Relaxed structures from a DFT study of a vacancy of Sb in free-standing monolayer antimonene (buckled honeycomb)

They can include metastable forms and reference structures, such as a clean host or a free molecule. Learned potentials proposed many of the starting structures, and made any amorphous part.

A slab (Sb71, charge +1), relaxed in rev-vdW-DF2:
71
Lattice="24.5874 0 0 -12.2937 21.2933 0 0 0 18" pbc="T T F"
Sb -4.077 7.088 8.139
Sb 8.173 7.084 8.147
Sb 8.194 -0.001 8.188
Sb 12.29 0.009 8.197
Sb 16.396 0.009 8.191
Sb 20.497 0.002 8.177
Sb 4.04 0.141 8.173
Sb 0.072 0.153 8.165
Sb -1.887 3.532 8.159
Sb 5.984 3.528 8.171
Sb 10.18 3.535 8.203
Sb 14.341 3.543 8.213
Sb 18.502 3.536 8.192
Sb 0.094 6.976 8.163
Sb 3.997 6.96 8.17
Sb 12.285 7.092 8.184
Sb 16.399 7.093 8.181
Sb -6.139 10.644 8.188
Sb -2.008 10.604 8.202
Sb 2.05 10.644 8.184
Sb 6.104 10.596 8.204
Sb 10.235 10.642 8.186
Sb 14.342 10.647 8.192
Sb -8.194 14.205 8.193
Sb -4.093 14.199 8.225
Sb -0.006 14.189 8.2
Sb 4.106 14.187 8.198
Sb 8.193 14.197 8.22
Sb 12.294 14.205 8.188
Sb -2.059 17.742 8.203
Sb 2.049 17.744 8.178
Sb 6.16 17.742 8.194
Sb -10.241 17.768 8.152
Sb -6.165 17.802 8.213
Sb 10.268 17.805 8.201
Sb 6.136 1.19 9.833
Sb 10.231 1.18 9.85
Sb 18.457 1.18 9.839
Sb 22.555 1.194 9.823
Sb 2.059 1.548 9.768
Sb 3.772 4.538 9.77
Sb 0.306 4.561 9.761
Sb 8.081 4.744 9.811
Sb 12.256 4.739 9.839
Sb 16.431 4.738 9.834
Sb 20.601 4.746 9.798
Sb -2.009 8.179 9.806
Sb 6.099 8.172 9.809
Sb 2.047 8.265 9.829
Sb 10.221 8.266 9.822
Sb 14.342 8.275 9.832
Sb 18.463 8.265 9.819
Sb -4.086 11.792 9.845
Sb 0.011 11.819 9.849
Sb 4.088 11.818 9.85
Sb 8.182 11.791 9.843
Sb 12.289 11.831 9.834
Sb 16.394 11.83 9.837
Sb 2.052 15.379 9.829
Sb 10.271 15.409 9.843
Sb 14.342 15.404 9.828
Sb 0.002 18.928 9.83
Sb 4.101 18.928 9.825
Sb 8.202 18.944 9.844
Sb -8.262 19.015 9.819
Sb 12.363 19.022 9.808
Sb 14.345 1.178 9.851
Sb -6.172 15.406 9.852
Sb -2.043 15.381 9.861
Sb 6.144 15.382 9.854
Sb -4.1 18.942 9.856

A slab (Sb71, net moment 1 μB), relaxed in rev-vdW-DF2:
71
Lattice="24.5874 0 0 -12.2937 21.2933 0 0 0 18" pbc="T T F"
Sb -8.118 21.247 8.042
Sb 12.309 0.002 8.134
Sb -4.091 14.18 8.134
Sb 0.038 14.158 8.133
Sb -6.13 17.745 8.145
Sb -2.02 17.727 8.102
Sb 2.099 17.729 8.13
Sb -4.092 21.279 8.148
Sb 16.437 0.012 8.152
Sb 20.56 0.013 8.203
Sb 10.195 3.548 8.234
Sb 14.298 3.574 8.208
Sb 18.394 3.591 8.209
Sb 22.437 3.61 8.221
Sb 0.024 7.031 8.216
Sb 20.43 7.118 8.215
Sb -2.037 10.601 8.159
Sb 2.082 10.573 8.238
Sb 18.396 10.672 8.209
Sb -8.219 14.237 8.229
Sb 4.15 14.164 8.224
Sb -10.256 17.816 8.244
Sb 6.225 17.751 8.228
Sb 0.297 0.392 8.308
Sb 1.856 3.104 8.315
Sb 6.078 3.523 8.252
Sb 8.165 7.067 8.288
Sb 12.256 7.112 8.287
Sb 16.345 7.125 8.262
Sb 6.119 10.577 8.303
Sb 10.236 10.651 8.285
Sb 14.311 10.671 8.286
Sb 12.304 14.237 8.28
Sb 8.242 14.254 8.297
Sb 10.386 17.952 8.346
Sb 3.989 6.873 8.359
Sb -2.022 15.363 9.748
Sb 0.027 18.911 9.747
Sb 6.107 1.106 9.794
Sb 10.261 1.145 9.813
Sb 14.359 1.171 9.79
Sb 18.473 1.205 9.812
Sb 22.594 1.258 9.848
Sb -2.055 8.242 9.821
Sb -4.081 11.823 9.793
Sb -0.002 11.805 9.8
Sb -6.107 15.382 9.81
Sb 2.059 15.373 9.788
Sb -4.06 18.905 9.765
Sb 4.12 18.941 9.793
Sb -8.149 18.996 9.79
Sb -0.041 4.646 9.859
Sb 8.14 4.687 9.907
Sb 12.249 4.714 9.884
Sb 16.341 4.735 9.87
Sb 20.406 4.778 9.885
Sb 1.998 8.227 9.927
Sb 6.081 8.165 9.931
Sb 10.203 8.283 9.931
Sb 14.309 8.3 9.924
Sb 18.41 8.323 9.873
Sb 4.081 11.815 9.901
Sb 8.189 11.836 9.912
Sb 12.271 11.867 9.927
Sb 16.383 11.877 9.882
Sb 6.152 15.402 9.895
Sb 14.352 15.448 9.899
Sb 10.313 15.496 9.921
Sb 8.217 18.999 9.913
Sb 12.491 19.23 9.949
Sb 3.934 4.409 9.958

A slab (Sb71, charge -1), relaxed in rev-vdW-DF2:
71
Lattice="24.5874 0 0 -12.2937 21.2933 0 0 0 18" pbc="T T F"
Sb -4.001 7.012 8.023
Sb -1.959 10.519 8.05
Sb -6.113 10.603 8.05
Sb -4.101 14.179 8.044
Sb -0.026 14.202 8.03
Sb -2.114 17.782 8.038
Sb 12.219 0.05 8.095
Sb 16.348 0.018 8.107
Sb 8.078 0.09 8.096
Sb 3.918 0.232 8.058
Sb -1.782 3.478 8.139
Sb 18.546 3.526 8.136
Sb 0.259 6.826 8.083
Sb 16.439 7.072 8.117
Sb 2.074 10.644 8.066
Sb 4.096 14.194 8.104
Sb 16.375 14.178 8.08
Sb 6.124 17.732 8.127
Sb 14.277 17.748 8.115
Sb -6.231 17.823 8.051
Sb 2.01 17.765 8.059
Sb 8.151 21.265 8.105
Sb 10.162 3.606 8.171
Sb 14.345 3.564 8.155
Sb 5.89 3.654 8.24
Sb 12.307 7.115 8.193
Sb 14.354 10.634 8.165
Sb 6.191 10.668 8.206
Sb 8.211 14.201 8.204
Sb 12.283 14.191 8.21
Sb 10.231 17.728 8.192
Sb 12.229 21.244 8.156
Sb 4.17 7.131 8.278
Sb 8.182 7.136 8.263
Sb 10.252 10.647 8.254
Sb -1.88 8.076 9.639
Sb 10.159 1.205 9.748
Sb 1.823 1.411 9.705
Sb 0.712 4.313 9.677
Sb 20.686 4.694 9.712
Sb 18.558 8.233 9.686
Sb -4.036 11.765 9.655
Sb 0.01 11.835 9.673
Sb 16.462 11.814 9.727
Sb -6.162 15.413 9.666
Sb -2.072 15.402 9.664
Sb 2.007 15.39 9.684
Sb -0.058 18.942 9.683
Sb 4.049 18.93 9.722
Sb -4.165 18.976 9.679
Sb -8.296 19.088 9.661
Sb 22.478 1.145 9.761
Sb 6.008 1.225 9.763
Sb 14.29 1.177 9.753
Sb 18.415 1.158 9.755
Sb 8.063 4.732 9.833
Sb 12.275 4.732 9.797
Sb 16.463 4.715 9.761
Sb 2.037 8.321 9.762
Sb 14.413 8.261 9.791
Sb 4.07 11.843 9.756
Sb 12.339 11.825 9.848
Sb 6.109 15.382 9.78
Sb 14.382 15.39 9.77
Sb 8.15 18.926 9.779
Sb 12.28 18.906 9.826
Sb 10.278 8.271 9.878
Sb 6.178 8.357 9.918
Sb 8.201 11.865 9.869
Sb 10.241 15.387 9.853
Sb 3.921 4.87 9.977
